Relaxed point defects in ThBeN2 (P21/c)

Each is one defect in a periodic cell, named by the atoms that it adds and removes. Nearby atoms may have rearranged, and its site needn't be the most stable one. Unless it was free, the lattice is the bulk crystal's, which may come from another functional.

One N vacancy (Be24N47Th24, net moment 1 μB), relaxed in r2SCAN:
95
Lattice="-1.278 0 -10.8338 7.2017 6.9583 -5.4602 14.4033 0 -10.9205" pbc="T T T"
N 18.105 5.705 -24.004
Th 15.437 6.354 -23.407
N 14.298 2.241 -22.308
Be 17.974 5.96 -22.209
Be 13.527 0.949 -21.584
N 14.32 6.326 -21.37
N 19.557 6.325 -21.446
N 17.203 4.691 -21.292
Th 14.434 4.001 -20.676
Be 17.02 4.435 -19.517
Be 11.772 4.468 -19.454
N 16.174 2.877 -19.399
N 10.946 2.862 -19.325
N 13.321 4.108 -18.636
N 10.977 5.747 -18.558
N 16.231 5.701 -18.577
Be 12.423 2.641 -18.448
Th 18.712 6.386 -18.075
Th 13.445 6.445 -18.017
Th 8.251 6.368 -17.942
Th 15.092 2.909 -17.358
Th 9.747 2.882 -17.315
N 7.078 2.23 -16.79
N 12.317 2.165 -16.817
Be 10.793 5.989 -16.76
Be 16.023 6.001 -16.816
N 9.919 0.578 -16.636
N 17.594 6.376 -16.054
N 12.355 6.346 -15.982
Be 11.49 0.935 -15.866
Be 6.274 0.97 -15.856
N 15.204 4.78 -15.851
N 7.083 6.403 -15.872
N 9.988 4.718 -15.849
Th 12.488 4.019 -15.34
Th 17.736 4.068 -15.339
Th 7.206 4.039 -15.234
Th 14.098 0.508 -14.68
Th 8.808 0.555 -14.602
N 11.285 1.231 -14.106
N 6.086 1.291 -14.09
Be 9.809 4.441 -14.065
Be 15.037 4.442 -14.098
N 14.193 2.844 -14.037
N 8.941 2.882 -13.96
Be 4.547 4.462 -13.989
N 3.714 2.884 -13.919
Be 15.758 2.494 -13.258
N 11.388 4.071 -13.307
N 16.598 4.066 -13.333
Be 10.513 2.516 -13.182
N 6.116 4.136 -13.208
Be 5.278 2.524 -13.134
N 9.015 5.677 -13.102
N 14.231 5.672 -13.117
Th 11.524 6.388 -12.595
Th 6.183 6.485 -12.585
Th 13.087 2.938 -11.991
Th 2.586 2.902 -11.895
Th 7.863 2.981 -11.91
N 5.086 2.211 -11.378
N 10.312 2.283 -11.384
N 7.973 0.636 -11.266
N 13.205 0.628 -11.277
Be 8.811 5.984 -11.35
Be 14.047 5.966 -11.328
N 2.727 0.592 -11.19
N 10.414 6.353 -10.575
Be 9.529 0.986 -10.491
Be 4.303 0.963 -10.421
N 13.249 4.693 -10.407
N 8.067 4.736 -10.349
Th 5.282 4.005 -9.867
Th 10.531 4.064 -9.85
Th 6.896 0.516 -9.217
Th 12.026 0.569 -9.241
Th 1.66 0.54 -9.126
N 9.343 1.2 -8.662
N 4.13 1.247 -8.638
Be 7.851 4.432 -8.602
N 6.996 2.846 -8.542
Be 8.541 2.481 -7.755
N 4.194 4.076 -7.824
N 9.41 4.06 -7.818
Be 3.334 2.511 -7.714
N 7.065 5.688 -7.639
Th 5.883 2.907 -6.512
N 3.154 2.237 -5.916
Be 6.819 5.973 -5.868
N 0.786 0.598 -5.77
N 6.002 0.594 -5.812
Be 2.342 0.947 -5.009
N 6.022 4.717 -4.96
Th 4.863 0.588 -3.789
N 2.149 1.188 -3.208
